Relaxed surfaces of Ba7SrTi8O24 (I4mm)

Miller indices refer to the conventional cell with roughly a = 8.0 Å, c = 16.8 Å. A slab's termination, or an adsorbate's site, needn't be the most stable one. Unless it was free, the lattice is the bulk crystal's, which may come from another functional.

A (001) slab (14 Ba, 48 O, 2 Sr and 16 Ti atoms), relaxed in r2SCAN with the first 36 atoms held:
80
Lattice="7.9283 0 0 0 7.9283 0 0 0 32.0857" pbc="T T F"
O 1.99 0 13.906
O 5.938 0 13.906
O 0 1.99 13.906
O 3.964 1.997 13.887
O 1.997 3.964 13.887
O 5.931 3.964 13.887
O 0 5.938 13.906
O 3.964 5.931 13.887
Ti 1.996 1.996 14.054
Ti 5.932 1.996 14.054
Ti 1.996 5.932 14.054
Ti 5.932 5.932 14.054
O 2.018 2.018 15.876
O 5.91 2.018 15.876
O 2.018 5.91 15.876
O 5.91 5.91 15.876
Ba 0 0 16.007
Ba 3.964 0 16.01
Ba 0 3.964 16.01
Sr 3.964 3.964 16.075
O 3.964 2.009 17.945
O 2.009 3.964 17.945
O 5.92 3.964 17.945
O 3.964 5.92 17.945
O 1.99 0 17.959
O 5.938 0 17.959
O 0 1.99 17.959
O 0 5.938 17.959
Ti 1.991 1.991 18.113
Ti 5.938 1.991 18.113
Ti 1.991 5.938 18.113
Ti 5.938 5.938 18.113
O 1.987 1.987 19.944
O 5.942 1.987 19.944
O 1.987 5.942 19.944
O 5.942 5.942 19.944
Sr 0 0 8.282
O 1.956 0 9.578
O 5.973 0 9.578
O 0 1.956 9.578
O 0 5.973 9.578
O 3.964 1.988 9.798
O 1.988 3.964 9.798
O 5.94 3.964 9.798
O 3.964 5.94 9.798
Ti 2.039 2.039 9.956
Ti 5.889 2.039 9.956
Ti 2.039 5.889 9.956
Ti 5.889 5.889 9.956
O 1.956 1.956 11.729
O 5.972 1.956 11.729
O 1.956 5.972 11.729
O 5.972 5.972 11.729
Ba 3.964 0 11.9
Ba 0 3.964 11.9
Ba 3.964 3.964 11.949
Ba 0 0 11.976
Ba 0 0 20.202
Ba 3.964 0 20.168
Ba 0 3.964 20.168
Ba 3.964 3.964 20.199
O 2.033 0 22.138
O 5.895 0 22.138
O 0 2.033 22.138
O 0 5.895 22.138
O 3.964 1.976 22.154
O 1.976 3.964 22.154
O 5.952 3.964 22.154
O 3.964 5.952 22.154
Ti 1.943 1.943 22.375
Ti 5.985 1.943 22.375
Ti 1.943 5.985 22.375
Ti 5.985 5.985 22.375
O 2.06 2.06 24.142
O 5.868 2.06 24.142
Ba 3.964 3.964 24.078
O 2.06 5.868 24.142
O 5.868 5.868 24.142
Ba 3.964 0 24.163
Ba 0 3.964 24.163

A (100) slab (21 Ba, 72 O, 3 Sr and 24 Ti atoms), relaxed in r2SCAN:
120
Lattice="7.9283 0 0 0 16.3507 0 0 0 27.764" pbc="T T F"
O 0 9.811 7.723
O 3.964 9.812 7.722
O 1.987 12.009 7.924
O 5.941 12.009 7.924
O 1.974 15.966 7.921
O 5.954 15.966 7.921
Ti 1.985 10.302 7.973
Ti 5.944 10.302 7.973
O 0 14.033 7.99
O 3.964 14.039 7.996
Ti 1.982 14.259 8.096
Ti 5.947 14.259 8.096
Ba 0 0.18 9.596
Ba 3.964 0.213 9.583
O 1.982 9.977 9.749
O 5.947 9.977 9.749
Ba 0 4.075 9.898
Ba 0 8.022 9.912
Ba 3.964 7.999 9.906
O 2.036 2.174 9.966
O 5.892 2.174 9.966
O 2.045 5.953 9.954
O 5.884 5.953 9.954
Ba 0 12.226 9.974
Ba 3.964 12.23 9.979
O 1.974 14.131 9.975
O 5.954 14.131 9.975
Sr 3.964 4.082 10.172
O 0 2.015 11.826
Ti 1.983 2.142 11.816
Ti 5.945 2.142 11.816
O 0 6.008 11.832
Ti 1.984 6.094 11.833
Ti 5.944 6.094 11.833
O 1.985 8.024 11.818
O 5.944 8.024 11.818
O 0 9.989 11.824
O 3.964 10.031 11.846
O 1.976 16.245 11.825
O 5.952 16.245 11.825
O 3.964 2.02 11.884
O 1.992 4.016 11.919
O 5.936 4.016 11.919
O 3.964 6.001 11.899
O 1.941 11.959 11.928
O 5.988 11.959 11.928
O 0 14.196 11.944
O 3.964 14.213 11.924
Ti 1.98 14.461 11.907
Ti 5.949 14.461 11.907
Ti 1.969 10.139 11.978
Ti 5.959 10.139 11.978
Ba 0 0.114 13.882
Ba 3.964 0.113 13.882
O 1.966 1.956 13.882
O 5.962 1.956 13.882
Ba 3.964 4.049 13.882
Ba 0 4.052 13.882
O 1.962 6.072 13.882
O 5.966 6.072 13.882
Ba 0 7.987 13.882
Ba 3.964 7.991 13.882
O 1.967 10.021 13.882
O 5.961 10.021 13.882
Ba 3.964 12.275 13.882
Sr 0 12.419 13.882
O 1.961 14.227 13.882
O 5.967 14.227 13.882
O 1.992 4.016 15.846
O 5.936 4.016 15.846
Ti 1.969 10.139 15.787
Ti 5.959 10.139 15.787
O 1.941 11.959 15.836
O 5.988 11.959 15.836
O 0 14.196 15.82
O 3.964 14.213 15.84
O 0 2.015 15.939
O 3.964 2.02 15.88
Ti 1.983 2.142 15.948
Ti 5.945 2.142 15.948
O 0 6.008 15.932
O 3.964 6.001 15.865
Ti 1.984 6.094 15.931
Ti 5.944 6.094 15.931
O 1.985 8.024 15.946
O 5.944 8.024 15.946
O 0 9.989 15.94
O 3.964 10.031 15.918
Ti 1.98 14.461 15.857
Ti 5.949 14.461 15.857
O 1.976 16.245 15.939
O 5.952 16.245 15.939
Sr 3.964 4.082 17.592
O 2.036 2.174 17.798
O 5.892 2.174 17.798
O 2.045 5.953 17.81
O 5.884 5.953 17.81
Ba 0 12.226 17.79
Ba 3.964 12.23 17.785
O 1.974 14.131 17.789
O 5.954 14.131 17.789
Ba 0 4.075 17.866
Ba 0 8.022 17.852
Ba 3.964 7.999 17.858
O 1.982 9.977 18.015
O 5.947 9.977 18.015
Ba 0 0.18 18.168
Ba 3.964 0.213 18.181
Ti 1.982 14.259 19.668
Ti 5.947 14.259 19.668
Ti 1.985 10.302 19.791
Ti 5.944 10.302 19.791
O 1.987 12.009 19.84
O 5.941 12.009 19.84
O 0 14.033 19.774
O 3.964 14.039 19.768
O 1.974 15.966 19.843
O 5.954 15.966 19.843
O 0 9.811 20.041
O 3.964 9.812 20.042

A (211) slab (28 Ba, 96 O, 4 Sr and 32 Ti atoms), relaxed in r2SCAN with the first 60 atoms held:
160
Lattice="9.9129 0 0 0.4014 14.9606 0 0 0 29.2685" pbc="T T F"
O 2.535 5.842 12.224
O 7.533 5.832 12.229
O 7.711 13.314 12.235
Ti 5.063 2.164 12.283
Ti 0.314 9.64 12.268
O 2.765 13.32 12.255
O 6.573 3.126 12.665
Ba 1.743 3.209 12.692
O 1.821 10.604 12.658
Ba 6.898 10.688 12.691
O 0.791 0.487 13.115
O 5.706 0.491 13.125
Ti 8.457 4.334 13.125
O 0.971 7.956 13.079
O 5.961 7.983 13.116
Ti 3.69 11.822 13.15
O 9.96 5.301 13.483
O 5.175 12.801 13.545
Ba 5.117 5.354 13.559
Ba 0.349 12.826 13.556
O 4.142 2.605 13.98
O 9.131 2.65 13.971
Ti 1.892 6.46 13.993
O 4.369 10.135 13.986
O 9.303 10.107 13.975
Ti 7.043 13.945 14.008
Sr 3.382 0.05 14.438
O 3.403 7.418 14.386
Ba 8.486 7.496 14.425
O 8.556 14.9 14.394
O 2.561 4.775 14.83
O 7.54 4.802 14.841
O 2.765 12.278 14.834
O 7.711 12.26 14.845
Ti 0.141 1.117 14.87
Ti 5.287 8.605 14.895
O 1.661 2.049 15.247
Ba 6.716 2.169 15.295
O 6.789 9.549 15.309
Ba 1.946 9.641 15.291
Ti 3.485 3.252 15.733
O 0.969 6.927 15.7
O 5.936 6.933 15.72
Ti 8.635 10.737 15.748
O 1.192 14.405 15.694
O 6.107 14.415 15.689
O 4.991 4.217 16.123
O 10.145 11.699 16.13
Ba 0.155 4.3 16.156
Ba 5.315 11.782 16.157
O 4.142 1.569 16.544
O 9.131 1.595 16.581
Ti 6.86 5.435 16.615
O 4.362 9.06 16.58
O 9.278 9.064 16.59
Ti 2.116 12.907 16.59
O 3.619 13.874 16.948
Ba 3.519 6.439 17.021
O 8.346 6.413 17.01
Ba 8.689 13.927 17.024
O 7.418 6.461 7.01
O 2.644 13.989 6.966
O 10.087 7.751 8.006
O 4.908 0.232 8.053
O 0.902 2.478 8.12
Ti 8.695 6.445 8.143
O 6.068 9.929 8.082
Ti 3.894 13.903 8.12
Ba 5.258 7.435 8.189
Ba 0.485 14.948 8.185
O 7.72 1.937 8.54
O 3.046 9.359 8.663
O 4.406 12.234 8.773
O 4.337 4.738 8.898
O 9.225 4.818 8.852
O 9.518 12.221 8.895
Ti 6.498 0.772 8.968
Ba 3.337 2.31 8.963
Ti 1.74 8.228 8.987
Ba 8.504 9.793 8.965
Ti 0.309 3.314 9.534
Ti 5.451 10.76 9.482
O 2.563 6.788 9.64
O 7.711 7.006 9.624
O 7.825 14.332 9.603
O 2.899 14.461 9.604
Ba 6.794 4.219 10.004
Ba 2.037 11.687 10.026
O 1.765 4.175 10.134
O 6.91 11.646 10.08
Ti 3.604 5.284 10.424
Ti 8.776 12.772 10.41
O 5.747 1.534 10.476
O 0.953 8.963 10.478
O 5.926 8.989 10.532
O 0.758 1.509 10.553
O 5.087 6.35 10.907
O 10.252 13.819 10.926
Sr 0.219 6.282 11.129
Ba 5.338 13.782 11.053
Ti 1.691 0.074 11.405
O 4.204 3.641 11.394
O 9.085 3.704 11.402
Ti 6.867 7.563 11.383
O 9.364 11.114 11.375
O 4.323 11.182 11.424
O 3.232 0.981 11.849
Ba 8.342 1.046 11.824
Ba 3.596 8.534 11.815
O 8.401 8.469 11.816
Ti 5.059 0.053 17.376
Ti 0.291 7.54 17.385
O 2.606 3.731 17.471
O 7.465 3.799 17.514
O 7.749 11.178 17.485
O 2.738 11.279 17.496
Sr 6.851 8.702 17.732
Ba 1.676 1.174 17.782
O 6.533 1.047 17.915
O 1.764 8.523 17.918
O 0.943 5.927 18.315
O 5.934 6.003 18.299
O 6.117 13.396 18.284
O 1.193 13.455 18.312
Ti 8.362 2.213 18.42
Ti 3.64 9.672 18.428
O 9.954 3.175 18.723
O 5.238 10.598 18.743
Ba 5.086 3.284 18.884
Ba 0.35 10.758 18.869
O 4.074 0.498 19.19
O 9.187 8.004 19.15
Ti 1.848 4.48 19.304
Ti 7.02 11.948 19.297
O 9.047 0.621 19.37
O 4.251 8.085 19.379
O 3.385 5.511 19.642
O 8.558 12.992 19.634
Ba 8.348 5.287 19.726
Ba 3.598 12.768 19.679
Ti 5.213 6.399 19.932
Ti 0.458 13.864 19.947
O 7.628 2.666 20.046
O 2.844 10.159 20.021
O 2.544 2.757 20.16
O 7.715 10.259 20.162
Ba 1.693 7.558 20.542
Ba 6.463 0.085 20.554
O 6.642 7.656 20.643
Ti 8.279 8.567 20.634
O 1.479 0.188 20.693
Ti 3.135 1.08 20.667
O 0.833 4.785 20.766
O 5.813 5.074 20.847
O 6.006 12.325 20.751
O 1.079 12.556 20.865
Sr 0.135 2.358 20.998
Ba 5.226 9.878 21.251
O 4.333 0.902 21.888
O 9.475 8.354 21.858

A (110) slab (14 Ba, 48 O, 2 Sr and 16 Ti atoms), relaxed in r2SCAN with the first 32 atoms held:
80
Lattice="9.9129 0 0 -3.5719 9.247 0 0 0 27.0286" pbc="T T F"
Ba 4.914 0.029 12.11
O 9.744 0.116 12.104
Ti 8.233 1.152 12.098
Ba 1.545 2.339 12.11
O 6.388 2.417 12.06
Ti 4.885 3.448 12.09
O 3.001 4.74 12.117
Ba 8.084 4.653 12.11
Ti 1.491 5.775 12.122
Ba 4.716 6.963 12.11
Ti -1.857 8.071 12.131
O -0.354 7.041 12.161
O 2.364 0.066 13.522
O 7.31 0.079 13.506
O 3.968 2.37 13.506
O 8.902 2.4 13.506
O 0.57 4.73 13.531
O 5.56 4.692 13.506
O 2.134 7.011 13.531
O 7.132 7.018 13.522
Ba 9.86 0.036 14.913
O 4.774 0.064 14.913
Ti 3.288 1.119 14.913
Ba 6.497 2.343 14.913
O 1.42 2.433 14.913
Ti -0.087 3.473 14.913
Ba 3.144 4.642 14.913
O 8.002 4.771 14.913
Ti 6.482 5.776 14.913
Sr -0.19 6.928 14.913
O 4.583 7.046 14.913
Ti 3.07 8.077 14.913
O 7.151 0.03 8.034
Ba 9.826 0.059 7.963
O 2.513 0.219 7.988
O 8.89 2.566 8.034
O 7.043 6.824 7.988
Ba -0.363 7.047 9.146
Sr 6.68 2.217 9.307
O 1.477 2.492 9.292
O 4.548 6.971 9.292
O 4.822 0.144 9.401
Ti 3.147 1.011 9.407
Ti -0.225 3.292 9.401
Ba 3.09 4.679 9.446
O 7.944 4.697 9.401
Ti 6.532 5.947 9.407
Ti 3.189 8.271 9.401
O 3.97 2.478 10.616
O 5.46 4.651 10.616
O 0.602 4.777 10.61
O 2.102 6.964 10.61
O 2.388 0.027 10.762
O 7.318 0.123 10.756
O 8.864 2.376 10.756
O 7.176 7.01 10.762
O 4.002 2.317 16.225
O 0.454 4.73 16.22
O 5.622 4.679 16.225
O 2.093 7.119 16.22
O 7.385 0.03 16.442
O 2.333 0.1 16.391
O 8.974 2.347 16.442
O 7.089 7.034 16.391
Ti -1.987 8.16 17.493
Ti 8.41 1.03 17.57
O 3.004 4.738 17.652
Ti 4.542 3.683 17.88
Ba 4.979 0.119 17.96
Ba 1.568 2.537 17.997
Ba 8.024 4.559 17.96
Ti 1.351 5.871 17.95
Ba 4.539 6.87 17.997
O -0.578 7.194 18.006
O -3.526 9.216 18.144
O 7.29 1.799 18.607
O 3.959 2.333 18.87
O 0.517 4.671 18.941
O 5.591 4.713 18.87
O 2.17 7.082 18.941
